Relaxed surfaces of WCr2O6 (P-31m)

Miller indices refer to the conventional cell with roughly a = 4.9 Å, c = 4.4 Å. A slab's termination, or an adsorbate's site, needn't be the most stable one. Unless it was free, the lattice is the bulk crystal's, which may come from another functional.

A (11-20) slab (10 Cr, 30 O and 5 W atoms), relaxed in r2SCAN:
45
Lattice="4.3678 0 0 0 8.4207 0 0 0 26.1691" pbc="T T F"
O 1.46 0 7.209
O 0.883 2.853 7.473
O 0.883 5.567 7.474
Cr 2.044 1.392 8.2
Cr 2.044 7.029 8.2
W 0.128 4.21 8.391
O 3.271 0 9.047
O 3.14 2.886 8.964
O 3.14 5.535 8.964
O 1.093 1.381 9.853
O 1.069 4.21 9.926
O 1.092 7.04 9.853
W 4.334 0 10.619
Cr 2.207 2.785 10.661
Cr 2.207 5.636 10.661
O 3.273 1.363 11.438
O 3.273 7.058 11.438
O 3.274 4.211 11.5
O 1.101 0 12.208
O 1.106 2.84 12.307
O 1.106 5.581 12.307
Cr 2.184 1.391 13.085
W 0 4.21 13.085
Cr 2.184 7.029 13.085
O 3.262 2.84 13.862
O 3.262 5.581 13.862
O 3.267 0 13.961
O 1.095 1.363 14.731
O 1.094 4.211 14.669
O 1.095 7.058 14.731
W 0.034 0 15.55
Cr 2.161 2.785 15.508
Cr 2.161 5.636 15.508
O 3.299 4.21 16.243
O 3.275 1.381 16.316
O 3.275 7.04 16.316
O 1.097 0 17.122
O 1.227 2.886 17.205
O 1.227 5.535 17.205
W 4.239 4.21 17.778
Cr 2.324 1.392 17.969
Cr 2.324 7.029 17.969
O 3.485 2.853 18.696
O 3.485 5.567 18.695
O 2.907 0 18.96

A (10-11) slab (8 Cr, 24 O and 4 W atoms), relaxed in r2SCAN:
36
Lattice="4.8617 0 0 2.4308 6.0666 0 0 0 26.4008" pbc="T T F"
O 4.047 5.608 7.4
O 0.994 2.122 7.852
Cr 0.175 0.328 8.13
O 6.612 4.621 8.32
O 3.316 1.256 8.673
W 2.323 2.845 8.803
Cr 4.882 5.418 9.003
O 4.035 3.713 9.379
O 0.826 0.16 9.916
O 1.608 2.717 10.459
O 5.748 5.261 10.885
Cr 4.814 3.545 11.18
O 4.053 1.753 11.454
W 4.834 0.002 11.642
O 3.21 4.328 11.906
Cr 2.435 2.551 12.256
O 1.583 0.793 12.432
O 5.632 3.302 12.987
O 6.522 5.909 13.414
O 3.279 2.351 13.969
Cr 2.427 0.594 14.145
O 4.083 4.883 14.495
W 4.889 3.142 14.759
O 0.809 1.392 14.948
Cr 2.478 5.666 15.221
O 6.407 3.95 15.516
O 3.254 0.427 15.943
O 4.036 2.984 16.485
O 3.258 5.498 17.022
Cr 2.411 3.793 17.398
W 2.538 0.299 17.598
O 1.546 1.888 17.728
O 5.542 4.59 18.082
Cr 4.687 2.816 18.272
O 3.867 1.022 18.549
O 3.246 3.603 19.002

A (10-10) slab (6 Cr, 18 O and 3 W atoms), relaxed in r2SCAN:
27
Lattice="4.3678 0 0 0 4.8617 0 0 0 25.9676" pbc="T T F"
O 0.978 0.943 7.403
O 3.39 3.919 7.403
Cr 2.184 2.431 7.531
W 0 0 8.679
O 3.21 1.571 8.787
O 1.158 3.291 8.787
O 1.094 0.773 10.122
O 3.274 4.088 10.122
Cr 2.184 2.431 10.218
Cr 2.184 0 11.56
O 3.269 1.638 11.619
O 1.099 3.224 11.619
O 1.102 0.858 12.984
W 0 2.431 12.984
O 3.265 4.004 12.984
O 3.269 1.638 14.348
O 1.099 3.224 14.348
Cr 2.184 0 14.407
Cr 2.184 2.431 15.75
O 1.094 0.773 15.846
O 3.274 4.088 15.846
O 3.21 1.571 17.18
O 1.158 3.291 17.18
W 0 0 17.289
Cr 2.184 2.431 18.437
O 0.978 0.943 18.565
O 3.39 3.919 18.565

A (21-30) slab (14 Cr, 42 O and 7 W atoms), relaxed in r2SCAN:
63
Lattice="4.3678 0 0 0 12.8628 0 0 0 26.3542" pbc="T T F"
O 0.863 1.278 7.421
O 0.96 11.443 7.891
Cr 2.123 2.709 8.045
O 1.505 8.575 8.186
O 3.344 4.114 8.404
W 0.177 0.027 8.583
O 3.14 1.454 8.905
Cr 2.097 10.103 8.937
O 0.973 5.875 8.976
Cr 2.093 7.404 9.434
O 3.189 11.742 9.361
O 1.12 3.085 9.53
W 4.323 4.693 9.878
O 3.3 8.915 9.991
O 1.095 0.327 10.081
O 3.185 6.072 10.488
O 1.116 10.401 10.533
Cr 2.227 1.905 10.6
O 1.104 7.689 11.031
O 3.271 3.42 11.061
Cr 2.221 11.921 11.084
O 1.07 4.887 11.534
O 3.286 0.617 11.62
W 4.345 9.169 11.587
Cr 2.15 6.401 12.092
O 3.294 10.671 12.086
O 1.106 2.121 12.173
Cr 2.176 3.703 12.622
O 3.273 7.985 12.594
O 1.114 12.292 12.666
O 1.118 9.469 13.109
W 0 0.919 13.177
O 3.25 5.231 13.246
O 3.254 2.408 13.689
Cr 2.191 10.997 13.732
O 1.095 6.716 13.76
O 3.261 12.579 14.182
O 1.074 4.029 14.269
Cr 2.218 8.3 14.262
O 1.081 1.221 14.734
W 0.023 5.532 14.767
O 3.297 9.814 14.821
Cr 2.146 2.779 15.27
O 3.264 7.012 15.323
O 1.096 11.281 15.293
O 3.252 4.299 15.821
Cr 2.14 12.796 15.754
O 1.182 8.628 15.867
O 3.273 1.511 16.273
O 1.067 5.786 16.363
W 0.044 10.008 16.477
O 3.247 11.616 16.825
Cr 2.275 7.296 16.92
O 1.179 2.959 16.994
O 1.227 0.384 17.449
Cr 2.27 4.597 17.417
O 3.395 8.825 17.378
W 4.191 1.811 17.772
O 1.023 10.587 17.95
O 2.862 6.125 18.169
Cr 2.244 11.992 18.309
O 3.407 3.258 18.463
O 3.505 0.56 18.933

A (10-12) slab (24 Cr, 72 O and 12 W atoms), relaxed in r2SCAN:
108
Lattice="4.8617 0 0 0 18.9721 0 0 0 26.3872" pbc="T T F"
O 0.489 0.577 6.675
O 4.444 14.099 7.245
O 0.153 8.781 7.335
O 0.432 17.228 7.791
Cr 4.586 15.601 8.049
O 1.651 2.931 8.095
O 1.119 11.747 8.096
W 0.252 0.065 8.276
Cr 0.305 6.971 8.378
O 3.682 11.338 8.417
W 0.137 10.042 8.57
O 4.126 1.691 8.671
O 3.328 6.541 8.696
Cr 4.711 13.032 8.835
O 3.053 15.927 8.756
Cr 0.188 3.422 8.983
O 1.794 0.433 9.193
O 0.945 5.307 9.184
O 1.776 9.865 9.386
O 0.718 14.736 9.354
Cr 2.52 2.244 9.558
Cr 2.268 11.746 9.655
O 3.294 4.056 9.829
O 3.031 13.525 9.809
O 4.19 9.004 9.916
O 4.061 18.252 9.931
W 2.557 5.713 10.144
W 2.343 15.233 10.39
O 1.64 7.516 10.54
O 0.597 12.149 10.545
O 0.857 2.696 10.601
O 1.58 16.95 10.631
Cr 2.494 18.708 10.912
Cr 2.48 9.237 11.028
O 4.078 6.316 11.228
O 3.349 1.483 11.259
O 3.225 11.032 11.272
O 3.918 15.72 11.31
Cr 0.087 8.036 11.583
Cr 4.817 17.504 11.564
O 0.82 0.279 11.845
O 1.715 5.053 11.833
O 0.826 9.811 11.899
O 1.573 14.498 11.956
W 0.039 1.982 12.202
W 4.791 11.543 12.247
O 4.133 3.748 12.513
O 3.3 8.476 12.591
O 4.02 13.227 12.607
O 3.187 17.948 12.564
Cr 0.078 5.509 12.779
Cr 4.801 15.011 12.967
O 1.627 2.514 13.195
O 0.923 7.252 13.161
O 1.509 12.011 13.235
O 0.806 16.749 13.201
Cr 2.493 4.252 13.43
Cr 2.355 13.754 13.617
O 4.108 1.315 13.832
O 3.274 6.036 13.789
O 3.995 10.787 13.805
O 3.161 15.515 13.883
W 2.503 7.72 14.15
W 2.393 17.281 14.194
O 0.86 4.765 14.44
O 1.606 9.451 14.498
O 1.612 0.012 14.551
O 0.718 14.21 14.563
Cr 2.477 1.759 14.833
Cr 2.346 11.227 14.813
O 3.376 3.542 15.086
O 4.069 8.231 15.125
O 3.946 17.78 15.137
O 3.217 12.947 15.169
Cr 4.814 10.026 15.368
Cr 4.8 0.555 15.484
O 0.853 2.313 15.765
O 1.576 16.567 15.795
O 1.836 7.114 15.851
O 0.793 11.746 15.856
W 0.089 4.03 16.006
W 4.737 13.55 16.252
O 3.233 1.01 16.465
O 3.104 10.259 16.48
O 4.263 5.737 16.587
O 4.001 15.207 16.567
Cr 0.165 7.516 16.741
Cr 4.775 17.019 16.838
O 1.715 4.527 17.042
O 0.657 9.398 17.01
O 1.487 13.956 17.212
O 0.639 18.83 17.203
Cr 2.245 15.84 17.413
O 4.241 3.335 17.64
Cr 2.584 6.231 17.561
O 3.966 12.722 17.701
O 3.168 17.572 17.725
W 2.295 9.221 17.826
O 3.612 7.925 17.979
Cr 2.128 12.292 18.019
W 2.181 0.225 18.12
Cr 2.708 3.662 18.348
O 1.314 7.516 18.3
O 0.782 16.332 18.301
O 2.001 2.035 18.606
O 2.28 10.482 19.061
O 2.85 5.164 19.151
O 1.942 18.686 19.721
